Relaxed surfaces of La3Cu4Pt4 (Immm)

Miller indices refer to the conventional cell with roughly a = 4.3 Å, b = 7.0 Å, c = 14.0 Å. A slab's termination, or an adsorbate's site, needn't be the most stable one. Unless it was free, the lattice is the bulk crystal's, which may come from another functional.

A (011) slab (8 Cu, 6 La and 8 Pt atoms), relaxed in RPBE:
22
Lattice="4.2783 0 0 2.1391 8.0995 0 0 0 26.8971" pbc="T T F"
La 2.141 4.867 7.952
Cu 2.14 1.522 8.128
Pt 4.279 7.016 8.228
Pt 4.279 2.9 8.783
La 0.001 0 10.152
Cu 4.28 5.209 10.156
Cu 2.14 2.95 10.319
Pt 2.14 5.338 11.634
Pt 2.139 1.033 12.157
Cu 4.279 6.515 12.497
La 4.278 3.366 12.633
La 2.139 7.982 14.264
Cu 2.138 4.833 14.4
Pt 2.139 2.216 14.74
Pt 4.277 6.01 15.264
Cu 2.139 0.299 16.578
La 4.277 3.249 16.745
Cu 2.138 6.14 16.741
Pt 4.278 0.348 18.114
Pt 2.138 4.332 18.669
Cu 2.138 1.727 18.769
La 4.277 6.481 18.945

A (011) slab with C added as an adsorbate (1 C, 16 Cu, 12 La and 16 Pt atoms), relaxed in RPBE with the first 30 atoms held:
45
Lattice="2.1391 8.0995 0 -8.5565 0 0 0 0 26.8971" pbc="T T F"
La -6.416 4.867 6.702
La -2.138 4.867 6.702
Cu -6.416 1.522 6.878
Cu -2.138 1.522 6.878
Pt -4.277 7.016 6.978
Pt 0.001 7.016 6.978
Pt -4.278 2.9 7.533
Pt 0 2.9 7.533
La -4.277 0 8.902
La 0.001 0 8.902
Cu -4.277 5.209 8.906
Cu 0.001 5.209 8.906
Cu -6.417 2.95 9.069
Cu -2.139 2.95 9.069
Pt -6.416 5.338 10.384
Pt -2.138 5.338 10.384
Pt -6.417 1.033 10.907
Pt -2.139 1.033 10.907
Cu -4.277 6.515 11.247
Cu 0.001 6.515 11.247
La -4.278 3.366 11.383
La 0 3.366 11.383
La -6.417 7.982 13.014
La -2.139 7.982 13.014
Cu -6.418 4.833 13.15
Cu -2.14 4.833 13.15
Pt -6.418 2.216 13.49
Pt -2.139 2.216 13.49
Pt -4.279 6.01 14.014
Pt -0.001 6.01 14.014
Cu -2.149 0.199 15.317
Cu -6.4 0.341 15.409
La 0.017 3.228 15.443
La -4.296 3.26 15.455
Cu -6.428 6.205 15.534
Cu -2.137 6.394 15.488
Pt -4.174 0.514 17.013
Pt -0.096 0.465 16.972
Pt -2.229 4.529 17.276
C -2.139 0.332 17.37
Pt -6.326 4.292 17.397
Cu -6.43 1.706 17.529
La -4.302 6.581 17.724
Cu -2.104 2.148 17.892
La 0.027 6.076 17.911

A (011) slab with C added as an adsorbate (1 C, 16 Cu, 12 La and 16 Pt atoms), relaxed in RPBE with the first 30 atoms held:
45
Lattice="2.1391 8.0995 0 -8.5565 0 0 0 0 26.8971" pbc="T T F"
La -6.416 4.867 6.702
La -2.138 4.867 6.702
Cu -6.416 1.522 6.878
Cu -2.138 1.522 6.878
Pt -4.277 7.016 6.978
Pt 0.001 7.016 6.978
Pt -4.278 2.9 7.533
Pt 0 2.9 7.533
La -4.277 0 8.902
La 0.001 0 8.902
Cu -4.277 5.209 8.906
Cu 0.001 5.209 8.906
Cu -6.417 2.95 9.069
Cu -2.139 2.95 9.069
Pt -6.416 5.338 10.384
Pt -2.138 5.338 10.384
Pt -6.417 1.033 10.907
Pt -2.139 1.033 10.907
Cu -4.277 6.515 11.247
Cu 0.001 6.515 11.247
La -4.278 3.366 11.383
La 0 3.366 11.383
La -6.417 7.982 13.014
La -2.139 7.982 13.014
Cu -6.418 4.833 13.15
Cu -2.14 4.833 13.15
Pt -6.418 2.216 13.49
Pt -2.139 2.216 13.49
Pt -4.279 6.01 14.014
Pt -0.001 6.01 14.014
Cu -6.429 0.257 15.342
Cu -2.125 0.278 15.34
La -4.318 3.26 15.512
La 0.04 3.273 15.492
Cu -6.416 6.126 15.51
Cu -2.145 6.15 15.494
Pt -4.285 0.429 16.848
Pt 0.013 0.305 16.951
Pt -2.13 4.282 17.401
Cu -2.106 1.709 17.5
Cu -6.441 1.772 17.471
Pt -6.423 4.298 17.461
C -6.426 6.395 17.518
La -4.07 6.48 17.909
La -0.222 6.512 17.895

A (011) slab (16 Cu, 12 La and 16 Pt atoms), relaxed in RPBE with the first 30 atoms held:
44
Lattice="2.1391 8.0995 0 -8.5565 0 0 0 0 26.8971" pbc="T T F"
La -6.416 4.867 6.702
La -2.138 4.867 6.702
Cu -6.416 1.522 6.878
Cu -2.138 1.522 6.878
Pt -4.277 7.016 6.978
Pt 0.001 7.016 6.978
Pt -4.278 2.9 7.533
Pt 0 2.9 7.533
La -4.277 0 8.902
La 0.001 0 8.902
Cu -4.277 5.209 8.906
Cu 0.001 5.209 8.906
Cu -6.417 2.95 9.069
Cu -2.139 2.95 9.069
Pt -6.416 5.338 10.384
Pt -2.138 5.338 10.384
Pt -6.417 1.033 10.907
Pt -2.139 1.033 10.907
Cu -4.277 6.515 11.247
Cu 0.001 6.515 11.247
La -4.278 3.366 11.383
La 0 3.366 11.383
La -6.417 7.982 13.014
La -2.139 7.982 13.014
Cu -6.418 4.833 13.15
Cu -2.14 4.833 13.15
Pt -6.418 2.216 13.49
Pt -2.139 2.216 13.49
Pt -4.279 6.01 14.014
Pt -0.001 6.01 14.014
Cu -6.415 0.299 15.328
Cu -2.142 0.3 15.328
La -4.278 3.24 15.492
La -0.001 3.239 15.489
Cu -6.417 6.114 15.492
Cu -2.139 6.122 15.493
Pt -4.28 0.33 16.873
Pt -0.003 0.328 16.866
Pt -6.424 4.319 17.42
Pt -2.144 4.322 17.418
Cu -6.419 1.717 17.511
Cu -2.137 1.719 17.511
La -4.279 6.471 17.697
La -0.001 6.468 17.696
